Relaxed structures from a DFT study of randomly placed Al atoms on Ta sites in TaC (Fm-3m); 2.9 per 100 lattice sites, or 6% of the Ta sites

They can include metastable forms, forms that only their symmetry keeps from distorting, and reference structures, such as a clean host or a free molecule. Many lattices were held, and may come from another functional. Learned potentials proposed many of the starting structures, and made any amorphous part.

A periodic cell (6 Al, 104 C and 98 Ta atoms), relaxed in PBEsol with the lattice free:
208
Lattice="6.6514 -8.8681 6.6492 -11.0732 -6.6394 0.0031 4.4365 -6.6463 -11.0778" pbc="T T T"
C -4.419 -15.459 -8.856
Al -4.418 -13.291 -8.863
C -2.254 -13.29 -8.855
C -4.432 -11.12 -8.863
Ta -2.227 -11.074 -8.861
C 0.006 -11.079 -8.854
Ta 2.232 -11.076 -8.855
C -2.218 -8.856 -8.859
C 2.226 -8.854 -8.864
Ta 4.447 -8.847 -8.86
Ta 2.205 -6.633 -8.861
C 4.484 -6.646 -8.862
Ta 0.016 -13.294 -8.849
Ta 0.004 -8.86 -8.848
Ta 0.001 -15.504 -6.652
C -4.414 -13.291 -6.692
Ta -2.216 -13.282 -6.65
Ta -4.422 -11.076 -6.659
C -4.423 -8.855 -6.653
Ta 2.218 -8.853 -6.654
Ta 4.458 -6.655 -6.659
Ta 2.214 -4.448 -6.653
C -0.022 -17.751 -6.639
Al -2.17 -17.748 -6.638
C -2.199 -15.557 -6.641
Ta -4.415 -15.511 -6.637
C 2.215 -15.512 -6.643
C 0.005 -13.3 -6.645
Ta 2.22 -13.287 -6.64
C 4.439 -13.289 -6.643
Ta 6.652 -13.279 -6.645
C -6.641 -11.076 -6.645
C -2.202 -11.069 -6.645
Ta 0.012 -11.095 -6.637
C 2.215 -11.071 -6.641
Ta 4.422 -11.066 -6.645
C 6.706 -11.081 -6.648
C 4.437 -8.861 -6.645
Ta -2.195 -8.848 -6.645
C 0.011 -8.814 -6.645
Al 0.008 -6.644 -6.643
C 2.176 -6.649 -6.649
C 0.012 -19.935 -4.463
C -2.204 -17.722 -4.468
C 0.005 -6.644 -4.476
Ta 0.012 -22.142 -4.418
Ta 2.219 -19.944 -4.426
Ta 0.006 -17.723 -4.43
C 2.225 -17.725 -4.428
Ta 4.441 -17.722 -4.425
C 6.656 -17.723 -4.424
C -4.42 -15.502 -4.421
Ta -2.2 -15.512 -4.433
C 0.011 -15.512 -4.387
Ta 2.22 -15.51 -4.416
C 4.442 -15.51 -4.421
Ta 6.66 -15.514 -4.435
C 8.872 -15.509 -4.427
Ta -4.424 -13.286 -4.42
C -2.212 -13.292 -4.434
Ta 0.004 -13.296 -4.433
C 2.224 -13.293 -4.422
Ta 4.445 -13.296 -4.427
C 6.658 -13.298 -4.43
Ta 8.873 -13.296 -4.442
Ta -6.638 -11.069 -4.436
C -4.422 -11.08 -4.433
Ta -2.206 -11.077 -4.431
C 0.007 -11.077 -4.429
Ta 2.223 -11.073 -4.42
C 4.443 -11.079 -4.432
Ta 6.665 -11.08 -4.437
C -6.639 -8.853 -4.432
Ta -4.424 -8.869 -4.436
C -2.209 -8.862 -4.426
Ta 0.012 -8.856 -4.433
C 2.223 -8.862 -4.384
Ta 4.437 -8.867 -4.424
Ta 2.223 -6.652 -4.435
C -4.428 -6.643 -4.435
Ta -2.211 -6.647 -4.44
C 4.439 -6.649 -4.438
Ta 0.006 -4.433 -4.442
C 2.22 -4.434 -4.427
Ta 0.021 -19.956 -2.199
Ta -2.192 -17.724 -2.204
C 0.008 -17.682 -2.217
Ta 2.21 -17.708 -2.218
Ta -4.417 -15.511 -2.212
C -2.152 -15.514 -2.214
Al 0.002 -15.514 -2.222
C 2.174 -15.51 -2.21
Ta 4.458 -15.513 -2.21
C 6.658 -15.509 -2.164
C -4.424 -13.301 -2.212
Ta -2.197 -13.3 -2.22
C 0.013 -13.338 -2.213
Ta 2.213 -13.314 -2.21
C 4.434 -13.297 -2.212
Ta 6.663 -13.285 -2.209
C 8.88 -13.297 -2.216
C -6.64 -11.074 -2.22
Ta -4.415 -11.086 -2.21
C -2.2 -11.075 -2.213
Ta 0.011 -11.054 -2.221
Ta 4.436 -11.074 -2.219
C 6.658 -11.073 -2.213
C 2.22 -11.034 -2.213
C -4.431 -8.861 -2.212
Ta -2.215 -8.86 -2.212
C 0.056 -8.853 -2.216
Al 2.223 -8.862 -2.216
C 4.384 -8.867 -2.215
C -8.858 -8.844 -2.211
Ta -6.653 -8.848 -2.212
Ta 0.015 -6.652 -2.211
C 2.217 -6.69 -2.216
Ta 4.425 -6.661 -2.218
C -6.647 -6.636 -2.204
Ta -4.427 -6.644 -2.218
C -2.206 -6.65 -2.217
Ta -2.201 -4.434 -2.216
C 0.005 -4.44 -2.215
Ta 2.211 -4.413 -2.205
Ta 0.013 -2.234 -2.222
C -2.21 -17.727 0.007
Ta 0.005 -17.723 -0.01
C -4.418 -15.497 -0.003
Ta -2.2 -15.506 -0.005
C 0.007 -15.51 -0.044
Ta 2.206 -15.509 -0.005
C 4.487 -15.512 0
Ta -4.424 -13.293 -0.007
C -2.212 -13.291 0.004
Ta 0.006 -13.298 0.002
C 2.224 -13.299 -0.003
Ta 4.445 -13.309 0
C 6.655 -13.341 -0.001
Ta -6.637 -11.076 -0.007
C -4.428 -11.082 0.007
Ta -2.219 -11.075 0.005
C 0.006 -11.079 -0.003
Ta 2.23 -11.08 -0.007
C 4.444 -11.081 0
Ta 6.654 -11.061 0.003
Ta -8.855 -8.854 0.005
C -6.642 -8.862 0.008
Ta -4.428 -8.871 0.011
C -2.209 -8.863 -0.001
Ta 0.016 -8.865 -0.009
C 2.222 -8.863 -0.044
Ta 4.435 -8.857 -0.002
Ta -2.214 -6.65 -0.001
C -8.86 -6.641 0.049
Ta -6.648 -6.646 0.016
C -4.429 -6.643 0.005
C 0.005 -6.647 0.005
Ta 2.228 -6.649 0.002
C 4.44 -6.645 0.005
C -6.648 -4.428 -0.001
Ta -4.434 -4.417 0.008
C -2.211 -4.429 0.002
Ta 0.012 -4.429 0.01
C 2.223 -4.431 0.004
Ta -2.215 -2.207 0
C 0.003 -2.212 -0.001
Ta -2.202 -17.727 2.224
Ta -4.421 -15.501 2.219
C -2.204 -15.507 2.216
Ta 0.011 -15.507 2.231
Ta -2.217 -13.289 2.235
C 0.005 -13.298 2.221
Ta 2.221 -13.285 2.211
C 4.44 -13.296 2.217
Ta -4.437 -11.073 2.232
C -2.211 -11.077 2.226
Ta 0.012 -11.085 2.216
C 2.222 -11.073 2.216
Ta 4.433 -11.074 2.222
C 6.652 -11.082 2.216
Ta -6.646 -8.863 2.236
C -4.427 -8.856 2.222
Ta -2.211 -8.863 2.215
C 0.008 -8.864 2.219
Ta 2.222 -8.863 2.229
C 4.435 -8.862 2.224
C 2.22 -6.654 2.222
C -2.207 -6.646 2.22
Ta 0.009 -6.642 2.222
Ta 4.437 -6.644 2.235
C 0.009 -4.425 2.225
Ta 2.227 -4.446 2.222
C -4.423 -13.289 2.262
C -6.644 -11.074 2.265
C -4.42 -15.458 4.438
Ta -2.217 -15.501 4.43
Al -4.453 -13.256 4.443
C -2.263 -13.296 4.438
Ta 0.016 -13.297 4.433
C 2.229 -13.297 4.434
Ta -2.207 -11.096 4.443
C 0.004 -11.082 4.434
Ta 2.218 -11.079 4.433
C 4.44 -11.083 4.436
Ta -0.001 -8.865 4.446
C 2.226 -8.859 4.434
Ta 4.455 -8.869 4.441
C 4.472 -6.614 4.436

A periodic cell (6 Al, 104 C and 98 Ta atoms), relaxed in PBEsol with the lattice free:
208
Lattice="-11.0748 0.0002 -6.6429 -4.4385 8.8566 8.8712 4.438 8.8562 -8.8709" pbc="T T T"
Ta -4.433 8.845 -13.295
C -6.646 8.853 -13.301
C -6.64 6.642 -11.083
Ta -4.429 6.636 -11.073
C -4.427 8.85 -11.074
Ta -6.661 8.859 -11.073
Ta -2.202 8.855 -11.076
C -6.646 11.074 -11.079
Ta -4.433 11.062 -11.075
C -8.863 8.867 -11.029
C 0.009 8.855 -11.038
Ta -8.857 4.412 -8.866
C -6.648 4.43 -8.87
C -8.859 6.694 -8.866
Ta -6.653 6.657 -8.865
C -4.425 6.651 -8.861
Ta -2.201 6.652 -8.869
C -6.692 8.859 -8.866
Ta -4.426 8.859 -8.864
C -2.154 8.857 -8.865
Al 0.007 8.86 -8.865
C 2.174 8.85 -8.873
Ta -6.657 11.066 -8.859
C -4.43 11.062 -8.863
Ta -2.208 11.061 -8.861
Ta -8.871 13.293 -8.86
C -6.649 13.282 -8.866
Al -8.858 8.896 -8.828
C -8.858 11.039 -8.825
C -8.863 4.427 -6.652
Ta -6.643 4.429 -6.654
Ta -8.857 6.635 -6.658
C 2.224 6.644 -6.65
Ta -4.438 6.655 -6.652
Ta 0.014 6.654 -6.652
Ta -11.061 8.872 -6.656
C -8.859 8.898 -6.677
Ta -6.657 8.865 -6.656
C -4.428 8.863 -6.657
Ta -2.202 8.857 -6.651
C 0.011 8.858 -6.692
Ta 2.217 8.85 -6.668
Al -8.865 11.065 -6.676
Ta -4.418 11.073 -6.654
C 2.22 11.065 -6.655
C -8.865 13.279 -6.65
Ta -6.659 13.282 -6.65
C -11.068 2.205 -6.642
Ta -8.864 2.223 -6.637
C -6.654 2.212 -6.648
C -4.425 4.43 -6.646
Ta -2.21 4.43 -6.644
C -11.07 6.647 -6.643
C -6.649 6.647 -6.648
C -2.212 6.643 -6.648
C -11.033 11.077 -6.643
C -6.685 11.072 -6.646
C -2.205 11.07 -6.644
Ta 0.009 11.066 -6.647
Ta -11.076 13.286 -6.635
C -4.43 13.283 -6.64
Ta -2.204 13.284 -6.643
C -11.024 15.495 -6.645
Al -8.861 15.476 -6.649
C -6.693 15.496 -6.645
C -8.865 11.072 -4.481
C -8.863 15.497 -4.478
Ta -11.078 2.211 -4.427
C -8.862 2.211 -4.424
Ta -6.647 2.211 -4.435
C -4.434 2.209 -4.432
C -11.078 4.427 -4.42
Ta -8.864 4.431 -4.44
C -6.648 4.429 -4.429
Ta -4.429 4.424 -4.42
C -2.21 4.425 -4.433
Ta 0.015 4.427 -4.439
Ta -11.077 6.642 -4.423
C -8.863 6.649 -4.433
Ta -6.65 6.647 -4.432
C -4.425 6.644 -4.434
Ta -2.203 6.643 -4.425
C 0.008 6.642 -4.434
Ta 2.219 6.667 -4.438
Ta 0.017 8.847 -4.414
C -11.073 8.859 -4.43
Ta -8.868 8.868 -4.422
C -6.649 8.86 -4.434
Ta -4.42 8.868 -4.45
C -2.202 8.859 -4.429
Ta -11.073 11.073 -4.432
Ta -6.659 11.072 -4.441
C -4.426 11.077 -4.437
Ta -2.194 11.079 -4.422
C 0.009 11.113 -4.432
Ta 2.209 11.069 -4.436
C -11.077 13.285 -4.423
Ta -8.86 13.285 -4.441
C -6.65 13.284 -4.432
Ta -4.44 13.287 -4.425
C -2.164 13.285 -4.431
Al 0.007 13.278 -4.429
C 2.169 13.277 -4.424
Ta -11.072 15.501 -4.439
Ta -6.657 15.498 -4.436
C -4.43 15.497 -4.433
C 0.008 13.282 -2.261
C -6.648 2.212 -2.211
Ta -4.428 2.205 -2.209
C -2.212 2.213 -2.214
Ta 0.013 2.212 -2.222
Ta -11.076 4.432 -2.212
C -8.862 4.428 -2.208
Ta -6.65 4.425 -2.204
C -4.429 4.426 -2.21
Ta -2.205 4.433 -2.222
C 0.009 4.43 -2.215
C -11.091 6.64 -2.207
C -6.648 6.642 -2.213
Ta -4.422 6.641 -2.214
C -2.21 6.648 -2.21
Ta -8.881 6.653 -2.206
Ta 0.014 6.656 -2.221
Ta -11.084 8.859 -2.212
C -8.864 8.867 -2.209
Ta -6.653 8.862 -2.217
C -4.435 8.858 -2.215
Ta -2.219 8.861 -2.212
C 0.047 8.862 -2.216
Al -13.29 11.066 -2.21
C -11.127 11.07 -2.212
Ta -8.854 11.075 -2.207
C -6.644 11.074 -2.218
Ta -4.432 11.076 -2.214
C -2.213 11.069 -2.216
Ta 0.019 11.074 -2.217
Ta -11.085 13.278 -2.21
C -8.867 13.282 -2.215
Ta -6.653 13.285 -2.216
C -4.426 13.29 -2.214
Ta -2.196 13.28 -2.216
C -6.652 15.499 -2.215
Ta -4.435 15.505 -2.211
C -2.213 15.498 -2.209
Ta 0.017 15.489 -2.214
C -4.429 2.173 0.006
Ta -2.208 2.199 -0.003
Ta -8.861 4.414 0.016
C -6.642 4.426 0.009
Ta -4.427 4.439 -0.005
C -2.223 4.428 0.004
Ta -0.011 4.42 0.011
Ta -11.096 6.638 0.013
C -8.868 6.638 0.01
Ta -6.645 6.638 0.008
C -4.429 6.643 0.006
Ta -2.213 6.651 0.007
Ta -13.301 8.853 0.007
C -11.083 8.854 0.005
Ta -8.864 8.856 0
C -6.648 8.856 0.006
Ta -4.427 8.853 0.014
C -2.211 8.866 0
C -13.297 11.062 -0.036
Ta -11.094 11.071 0.004
C -8.865 11.073 0.006
Ta -6.643 11.075 0.002
C -4.43 11.065 0.005
Ta -2.218 11.079 -0.012
Ta -8.871 13.296 -0.003
C -6.644 13.287 0.006
Ta -4.413 13.276 -0.004
C -2.211 13.283 0.001
C -4.434 15.546 0.004
Ta -2.227 15.495 0.013
C -13.296 6.646 0.056
Ta -2.225 4.428 2.241
Ta -8.859 6.636 2.226
C -6.644 6.641 2.225
Ta -4.428 6.635 2.235
C -2.217 6.642 2.221
Ta -15.496 8.842 2.22
C -13.293 8.809 2.226
Ta -11.092 8.845 2.226
C -8.869 8.849 2.217
Ta -6.653 8.856 2.23
C -4.429 8.856 2.23
Ta -2.209 8.863 2.22
Ta -8.879 11.062 2.223
C -6.647 11.071 2.225
Ta -4.418 11.071 2.228
C -4.433 13.287 2.215
Ta -2.22 13.284 2.223
C -4.433 4.423 2.266
C -2.214 11.073 2.26
Ta -6.634 6.64 4.442
C -4.427 6.592 4.442
Ta -2.224 6.624 4.429
Ta -8.85 8.849 4.428
C -11.08 8.854 4.445
C -6.648 8.857 4.443
Ta -4.439 8.867 4.446
C -2.225 8.897 4.436
Ta -6.66 11.065 4.447
C -4.385 11.076 4.437
C -2.219 13.24 4.438
Ta -6.654 8.854 6.663
C -4.438 8.852 6.655

A periodic cell (6 Al, 104 C and 98 Ta atoms), relaxed in PBEsol with the lattice free:
208
Lattice="0.0008 -8.8637 8.8639 -4.4363 8.8685 8.8683 -13.2882 -2.2113 -2.2126" pbc="T T T"
C -13.281 -2.21 0.003
Ta -11.068 -2.206 0.005
C -8.859 -2.214 0
Ta -6.645 -2.207 0.004
Ta -8.851 -0.002 0
C -6.65 0.004 0.045
Ta -4.448 0.01 0.008
C -2.219 0.002 0
C -13.299 -4.429 2.223
Ta -11.081 -4.432 2.225
C -8.808 -4.431 2.22
Al -6.64 -4.41 2.222
Ta -13.285 -2.215 2.216
C -11.069 -2.212 2.222
Ta -8.846 -2.204 2.224
C -6.644 -2.214 2.219
Ta -4.441 -2.218 2.217
C -2.219 -2.218 2.218
Ta -0.008 -2.219 2.217
C -13.294 0.008 2.221
Ta -11.075 0.009 2.216
C -8.807 0.005 2.212
Al -6.646 -0.015 2.214
C -4.482 0 2.215
Ta -2.213 -0.006 2.214
C -15.505 2.223 2.221
Ta -8.855 2.206 2.22
C -6.659 2.168 2.215
C -2.218 2.211 2.22
C -13.284 -6.643 4.439
Ta -11.049 -6.642 4.444
Ta -6.662 -6.634 4.435
C -2.217 -4.48 4.429
Ta -13.274 -4.428 4.444
C -11.064 -4.426 4.436
Ta -8.85 -4.439 4.417
C -6.647 -4.433 4.39
Ta -4.437 -4.44 4.431
Ta -0.003 -4.438 4.435
C -13.289 -2.211 4.44
Ta -11.069 -2.213 4.443
C -8.858 -2.217 4.438
Ta -6.64 -2.223 4.433
C -4.427 -2.217 4.434
Ta -2.221 -2.209 4.432
Ta -13.285 0.006 4.439
C -11.071 0.005 4.433
Ta -8.851 0.003 4.427
C -6.65 -0.001 4.388
Ta -4.441 0 4.423
C -2.219 0.005 4.43
Ta -15.507 2.226 4.434
C -13.289 2.224 4.438
Ta -11.072 2.223 4.428
C -8.863 2.224 4.434
Ta -6.649 2.215 4.424
C -4.432 2.216 4.431
Ta -2.218 2.215 4.424
C -15.506 4.441 4.44
C -8.859 -6.639 4.492
C -13.291 -8.856 6.649
Ta -6.652 -8.845 6.638
Ta -4.418 -6.652 6.636
C -6.684 -6.643 6.646
C -2.212 -6.648 6.601
Ta -0.011 -6.645 6.64
Ta -2.229 -4.439 6.635
Ta -8.859 -2.212 6.649
C -6.659 -2.22 6.649
C -2.218 -2.218 6.645
C -4.439 -0.003 6.65
Ta -2.225 -0.003 6.643
C -6.651 2.213 6.645
Ta -11.081 4.442 6.641
Ta -6.656 4.432 6.645
C -4.437 4.435 6.648
Ta -13.287 6.649 6.647
Ta -13.283 -11.07 6.654
Ta -11.058 -8.847 6.652
C -8.85 -8.806 6.654
Ta -13.296 -6.64 6.656
C -11.03 -6.642 6.653
Al -8.852 -6.607 6.688
C -8.854 -4.459 6.693
C -13.286 -4.431 6.657
Ta -11.051 -4.433 6.654
Ta -6.662 -4.439 6.666
C -4.445 -4.436 6.653
Ta -13.271 -2.218 6.663
C -11.063 -2.212 6.654
Ta -4.451 -2.224 6.653
Ta -15.514 0.006 6.666
C -13.291 0.006 6.656
Ta -11.066 0.012 6.657
C -8.858 0.002 6.658
Ta -6.65 -0.005 6.66
C -15.508 2.223 6.654
Ta -13.289 2.228 6.658
C -11.075 2.228 6.655
Ta -8.86 2.217 6.65
Ta -4.44 2.217 6.653
C -2.219 2.217 6.65
Ta -15.497 4.444 6.662
C -13.288 4.438 6.656
C -8.868 4.444 6.655
C -8.857 -6.604 8.835
Ta -13.276 -8.851 8.866
C -11.066 -8.855 8.869
C -13.285 -6.639 8.864
Ta -11.046 -6.636 8.866
Ta -6.659 -6.648 8.863
C -4.432 -6.644 8.854
Ta -2.222 -6.646 8.875
Ta -13.296 -4.427 8.869
C -11.04 -4.425 8.868
Al -8.857 -4.431 8.87
C -6.682 -4.432 8.872
Ta -4.429 -4.436 8.864
C -2.218 -4.437 8.861
Ta -15.504 -2.209 8.876
C -13.288 -2.214 8.875
Ta -11.056 -2.213 8.871
C -8.862 -2.25 8.9
Ta -6.667 -2.217 8.871
C -4.439 -2.221 8.868
Ta -2.218 -2.226 8.863
C -15.508 0.007 8.877
Ta -13.281 0.002 8.875
C -11.07 0.006 8.877
Ta -8.861 0.016 8.884
C -6.657 0.003 8.876
Ta -4.452 -0.006 8.863
C -2.218 0 8.866
Ta -15.504 2.221 8.879
C -13.294 2.225 8.868
Ta -11.076 2.224 8.89
C -8.86 2.225 8.873
Ta -6.652 2.216 8.862
C -4.441 2.215 8.868
C -15.508 4.44 8.876
Ta -13.281 4.445 8.891
C -11.077 4.443 8.916
Ta -8.877 4.432 8.876
C -6.654 4.432 8.872
Ta -4.44 4.434 8.872
C -8.867 6.654 8.873
Ta -6.66 6.652 8.865
C -4.437 6.651 8.866
C -8.856 -4.396 11.043
Ta -13.265 -6.633 11.077
C -11.06 -6.643 11.081
Ta -4.454 -6.648 11.071
Ta -15.514 -4.419 11.082
C -13.288 -4.418 11.079
Ta -11.047 -4.425 11.078
Ta -6.665 -4.419 11.071
C -4.444 -4.429 11.075
Ta -2.228 -4.436 11.079
C -15.514 -2.202 11.087
Ta -13.298 -2.198 11.091
C -11.035 -2.212 11.085
Al -8.861 -2.241 11.052
C -6.691 -2.207 11.086
Ta -4.43 -2.221 11.079
C -2.218 -2.215 11.08
Ta -15.487 0.017 11.086
C -13.278 0.01 11.09
Ta -11.069 -0.005 11.088
C -8.87 -0.043 11.085
Ta -6.668 0.006 11.091
C -4.437 -0.002 11.083
C -15.503 2.227 11.092
Ta -13.277 2.221 11.079
Ta -8.869 2.242 11.102
C -6.661 2.223 11.132
Ta -4.457 2.216 11.091
C -11.076 2.274 11.096
C -8.916 4.443 11.086
Ta -6.651 4.432 11.096
C -4.431 4.433 11.086
C -8.861 -2.208 13.249
Ta -13.28 -4.422 13.294
C -11.069 -4.42 13.292
Ta -8.858 -4.413 13.304
C -6.656 -4.434 13.289
Ta -4.452 -4.429 13.284
Ta -15.501 -2.206 13.298
C -13.288 -2.203 13.303
Ta -11.063 -2.2 13.301
Ta -6.662 -2.221 13.29
C -4.443 -2.211 13.294
C -15.508 0.011 13.303
Ta -13.287 0.022 13.313
C -11.075 0.016 13.295
Ta -8.86 0.011 13.292
Ta -4.445 0.01 13.298
C -6.65 0.05 13.3
C -8.819 2.223 13.303
Al -6.657 2.219 13.296
C -4.481 2.221 13.301
C -15.502 -2.203 15.518
C -11.077 -2.202 15.52
Ta -8.869 -2.196 15.525
C -6.657 -2.209 15.511
Ta -4.445 -2.213 15.509
C -8.874 0.01 15.516
Ta -6.663 0.013 15.512
C -4.437 0.005 15.516
